Relaxed structures from a DFT study of CH4 adsorbed on Si0.5Ge0.5(100)-(2×1), with one Cl on each dimer atom

They can include metastable forms and reference structures, such as a clean host or a free molecule. Learned potentials proposed many of the starting structures, and made any amorphous part.

A slab (CCl8Ge28H20Si28), relaxed in r2SCAN+rVV10 with the first 32 atoms held:
85
Lattice="11.0667 0 0 0 11.0667 0 0 0 28" pbc="T T F"
H 3.596 0.844 5.008
H 9.13 0.837 5.006
H 4.705 1.918 5.013
H 10.255 1.961 5.027
H 0.814 3.579 5.035
H 6.37 3.603 5.013
H 1.926 4.693 5.019
H 7.489 4.716 5.039
H 9.122 6.337 5.039
H 3.593 6.367 5
H 4.722 7.495 5.027
H 10.248 7.492 5.04
H 0.82 9.111 5.042
H 6.348 9.117 5.04
H 1.931 10.231 5.012
H 7.464 10.232 5.009
Ge 2.767 0 5.954
Ge 8.3 0 5.954
Si 0 2.767 5.954
Ge 5.533 2.767 5.954
Ge 2.767 5.533 5.954
Si 8.3 5.533 5.954
Si 0 8.3 5.954
Si 5.533 8.3 5.954
Si 1.383 1.383 7.337
Ge 6.917 1.383 7.337
Si 4.15 4.15 7.337
Ge 9.683 4.15 7.337
Si 1.383 6.917 7.337
Si 6.917 6.917 7.337
Ge 4.15 9.683 7.337
Ge 9.683 9.683 7.337
Si 2.725 2.804 8.667
Si 0.047 5.513 8.697
Ge 5.537 5.533 8.717
Ge 2.753 8.28 8.735
Si 8.258 8.301 8.682
Si 5.546 11.047 8.709
Ge 0.002 0.043 8.756
Ge 8.331 2.743 8.78
Ge 4.114 1.382 9.986
Ge 9.66 6.897 9.987
Si 1.366 4.125 10.12
Si 6.937 4.163 10.061
Si 1.4 9.701 10.059
Si 9.715 1.4 10.215
Ge 4.163 6.922 10.208
Ge 6.904 9.664 10.156
Ge 5.537 2.773 11.366
Si 8.281 5.54 11.375
Ge 11.054 8.321 11.365
Si 2.769 11.056 11.374
Si 0.035 2.765 11.565
Ge 2.729 5.491 11.589
Si 5.538 8.306 11.629
Ge 8.338 11.06 11.613
Si 1.434 1.296 12.824
Si 6.97 6.846 12.847
Si 4.103 9.767 12.845
Ge 6.833 1.414 12.925
Ge 4.219 4.098 12.932
Ge 9.654 4.228 12.862
Ge 1.295 6.963 12.916
Si 9.773 9.627 12.895
Si 5.015 0.445 14.126
Ge 3.27 2.181 14.111
Ge 7.761 3.324 14.131
Si 6.038 5.093 14.122
Si 10.55 6.034 14.146
Ge 8.814 7.778 14.088
Ge 2.248 8.878 14.091
Si 0.481 10.607 14.078
Cl 11.051 0.066 15.995
Cl 5.555 5.625 16.039
Cl 5.497 10.997 16.046
Cl 2.72 2.684 16.141
Cl 11.014 5.537 16.075
Cl 8.259 8.312 16.11
Cl 2.765 8.395 16.135
Cl 8.272 2.842 16.175
H 5.61 8.3 17.656
C 5.312 8.314 18.702
H 4.695 7.442 18.913
H 4.741 9.218 18.904
H 6.198 8.292 19.334

A slab (CCl8Ge28H20Si28), relaxed in r2SCAN+rVV10 with the first 32 atoms held:
85
Lattice="11.0667 0 0 0 11.0667 0 0 0 28" pbc="T T F"
H 3.596 0.844 5.008
H 9.13 0.837 5.006
H 4.705 1.918 5.013
H 10.255 1.961 5.027
H 0.814 3.579 5.035
H 6.37 3.603 5.013
H 1.926 4.693 5.019
H 7.489 4.716 5.039
H 9.122 6.337 5.039
H 3.593 6.367 5
H 4.722 7.495 5.027
H 10.248 7.492 5.04
H 0.82 9.111 5.042
H 6.348 9.117 5.04
H 1.931 10.231 5.012
H 7.464 10.232 5.009
Ge 2.767 0 5.954
Ge 8.3 0 5.954
Si 0 2.767 5.954
Ge 5.533 2.767 5.954
Ge 2.767 5.533 5.954
Si 8.3 5.533 5.954
Si 0 8.3 5.954
Si 5.533 8.3 5.954
Si 1.383 1.383 7.337
Ge 6.917 1.383 7.337
Si 4.15 4.15 7.337
Ge 9.683 4.15 7.337
Si 1.383 6.917 7.337
Si 6.917 6.917 7.337
Ge 4.15 9.683 7.337
Ge 9.683 9.683 7.337
Si 2.725 2.804 8.667
Si 0.047 5.514 8.697
Ge 5.537 5.533 8.717
Ge 2.753 8.28 8.735
Si 8.258 8.301 8.682
Si 5.546 11.048 8.709
Ge 0.001 0.043 8.756
Ge 8.331 2.743 8.78
Ge 4.113 1.382 9.986
Ge 9.66 6.897 9.986
Si 1.365 4.125 10.12
Si 6.937 4.163 10.061
Si 1.4 9.701 10.059
Si 9.714 1.4 10.215
Ge 4.163 6.922 10.208
Ge 6.904 9.665 10.156
Ge 5.536 2.774 11.366
Si 8.28 5.54 11.374
Ge 11.054 8.321 11.364
Si 2.769 11.056 11.375
Si 0.034 2.765 11.565
Ge 2.728 5.491 11.588
Si 5.537 8.306 11.629
Ge 8.337 11.06 11.612
Si 1.433 1.296 12.824
Si 6.968 6.846 12.846
Si 4.103 9.767 12.846
Ge 6.832 1.415 12.924
Ge 4.218 4.098 12.931
Ge 9.653 4.228 12.86
Ge 1.295 6.963 12.917
Si 9.772 9.627 12.894
Si 5.014 0.445 14.126
Ge 3.269 2.181 14.111
Ge 7.76 3.326 14.129
Si 6.037 5.094 14.121
Si 10.55 6.034 14.145
Ge 8.813 7.777 14.086
Ge 2.247 8.879 14.092
Si 0.479 10.607 14.078
Cl 11.044 0.064 15.993
Cl 5.553 5.625 16.038
Cl 5.502 11.002 16.045
Cl 2.717 2.684 16.14
Cl 11.012 5.537 16.073
Cl 8.261 8.313 16.108
Cl 2.755 8.395 16.138
Cl 8.268 2.841 16.173
H 8.265 10.997 17.546
C 8.311 0.163 18.608
H 9.177 0.794 18.802
H 7.406 0.691 18.902
H 8.399 10.307 19.179

A slab (CCl8Ge28H20Si28), relaxed in r2SCAN+rVV10 with the first 32 atoms held:
85
Lattice="11.0667 0 0 0 11.0667 0 0 0 28" pbc="T T F"
H 3.596 0.844 5.008
H 9.13 0.837 5.006
H 4.705 1.918 5.013
H 10.255 1.961 5.027
H 0.814 3.579 5.035
H 6.37 3.603 5.013
H 1.926 4.693 5.019
H 7.489 4.716 5.039
H 9.122 6.337 5.039
H 3.593 6.367 5
H 4.722 7.495 5.027
H 10.248 7.492 5.04
H 0.82 9.111 5.042
H 6.348 9.117 5.04
H 1.931 10.231 5.012
H 7.464 10.232 5.009
Ge 2.767 0 5.954
Ge 8.3 0 5.954
Si 0 2.767 5.954
Ge 5.533 2.767 5.954
Ge 2.767 5.533 5.954
Si 8.3 5.533 5.954
Si 0 8.3 5.954
Si 5.533 8.3 5.954
Si 1.383 1.383 7.337
Ge 6.917 1.383 7.337
Si 4.15 4.15 7.337
Ge 9.683 4.15 7.337
Si 1.383 6.917 7.337
Si 6.917 6.917 7.337
Ge 4.15 9.683 7.337
Ge 9.683 9.683 7.337
Si 2.725 2.804 8.667
Si 0.047 5.514 8.697
Ge 5.537 5.533 8.717
Ge 2.753 8.28 8.735
Si 8.258 8.301 8.682
Si 5.546 11.048 8.709
Ge 0.001 0.044 8.756
Ge 8.331 2.743 8.78
Ge 4.114 1.382 9.986
Ge 9.659 6.897 9.987
Si 1.365 4.126 10.12
Si 6.937 4.164 10.061
Si 1.4 9.701 10.059
Si 9.714 1.4 10.215
Ge 4.163 6.922 10.208
Ge 6.904 9.665 10.156
Ge 5.537 2.774 11.366
Si 8.28 5.541 11.375
Ge 11.053 8.322 11.364
Si 2.769 11.056 11.374
Si 0.034 2.766 11.564
Ge 2.728 5.491 11.589
Si 5.537 8.306 11.629
Ge 8.337 11.06 11.613
Si 1.433 1.296 12.823
Si 6.969 6.846 12.847
Si 4.103 9.768 12.845
Ge 6.833 1.415 12.925
Ge 4.218 4.098 12.931
Ge 9.653 4.228 12.861
Ge 1.294 6.964 12.916
Si 9.772 9.628 12.894
Si 5.014 0.445 14.126
Ge 3.269 2.181 14.11
Ge 7.76 3.325 14.13
Si 6.037 5.094 14.122
Si 10.549 6.036 14.146
Ge 8.813 7.779 14.088
Ge 2.247 8.879 14.09
Si 0.48 10.608 14.078
Cl 11.052 0.068 15.994
Cl 5.551 5.622 16.039
Cl 5.496 10.999 16.046
Cl 2.719 2.688 16.138
Cl 11.016 5.54 16.074
Cl 8.259 8.315 16.11
Cl 2.753 8.389 16.135
Cl 8.272 2.845 16.175
H 2.733 5.576 17.496
C 2.85 5.45 18.57
H 3.61 4.696 18.764
H 1.903 5.132 19.003
H 3.152 6.397 19.015

A slab (CCl8Ge28H20Si28), relaxed in r2SCAN+rVV10 with the first 32 atoms held:
85
Lattice="11.0667 0 0 0 11.0667 0 0 0 28" pbc="T T F"
H 3.596 0.844 5.008
H 9.13 0.837 5.006
H 4.705 1.918 5.013
H 10.255 1.961 5.027
H 0.814 3.579 5.035
H 6.37 3.603 5.013
H 1.926 4.693 5.019
H 7.489 4.716 5.039
H 9.122 6.337 5.039
H 3.593 6.367 5
H 4.722 7.495 5.027
H 10.248 7.492 5.04
H 0.82 9.111 5.042
H 6.348 9.117 5.04
H 1.931 10.231 5.012
H 7.464 10.232 5.009
Ge 2.767 0 5.954
Ge 8.3 0 5.954
Si 0 2.767 5.954
Ge 5.533 2.767 5.954
Ge 2.767 5.533 5.954
Si 8.3 5.533 5.954
Si 0 8.3 5.954
Si 5.533 8.3 5.954
Si 1.383 1.383 7.337
Ge 6.917 1.383 7.337
Si 4.15 4.15 7.337
Ge 9.683 4.15 7.337
Si 1.383 6.917 7.337
Si 6.917 6.917 7.337
Ge 4.15 9.683 7.337
Ge 9.683 9.683 7.337
Si 2.725 2.804 8.667
Si 0.047 5.514 8.697
Ge 5.537 5.533 8.717
Ge 2.753 8.28 8.735
Si 8.258 8.301 8.682
Si 5.546 11.048 8.709
Ge 0.001 0.044 8.756
Ge 8.331 2.743 8.779
Ge 4.114 1.383 9.986
Ge 9.66 6.897 9.987
Si 1.366 4.126 10.12
Si 6.937 4.163 10.061
Si 1.4 9.702 10.058
Si 9.715 1.4 10.215
Ge 4.164 6.923 10.208
Ge 6.904 9.665 10.156
Ge 5.537 2.774 11.366
Si 8.28 5.54 11.374
Ge 11.054 8.321 11.364
Si 2.769 11.056 11.374
Si 0.034 2.766 11.564
Ge 2.729 5.492 11.588
Si 5.537 8.307 11.629
Ge 8.338 11.06 11.612
Si 1.434 1.296 12.823
Si 6.97 6.846 12.846
Si 4.103 9.768 12.845
Ge 6.833 1.415 12.924
Ge 4.219 4.099 12.931
Ge 9.654 4.228 12.861
Ge 1.296 6.963 12.916
Si 9.773 9.628 12.894
Si 5.014 0.447 14.126
Ge 3.27 2.183 14.11
Ge 7.761 3.325 14.13
Si 6.038 5.094 14.121
Si 10.551 6.035 14.145
Ge 8.815 7.778 14.086
Ge 2.248 8.879 14.091
Si 0.481 10.607 14.077
Cl 11.051 0.067 15.993
Cl 5.556 5.624 16.039
Cl 5.495 10.999 16.046
Cl 2.718 2.687 16.139
Cl 11.014 5.538 16.073
Cl 8.256 8.312 16.107
Cl 2.759 8.396 16.136
Cl 8.272 2.843 16.174
H 5.507 8.28 17.658
C 5.624 8.568 18.7
H 6.509 9.193 18.804
H 4.746 9.123 19.024
H 5.738 7.676 19.314
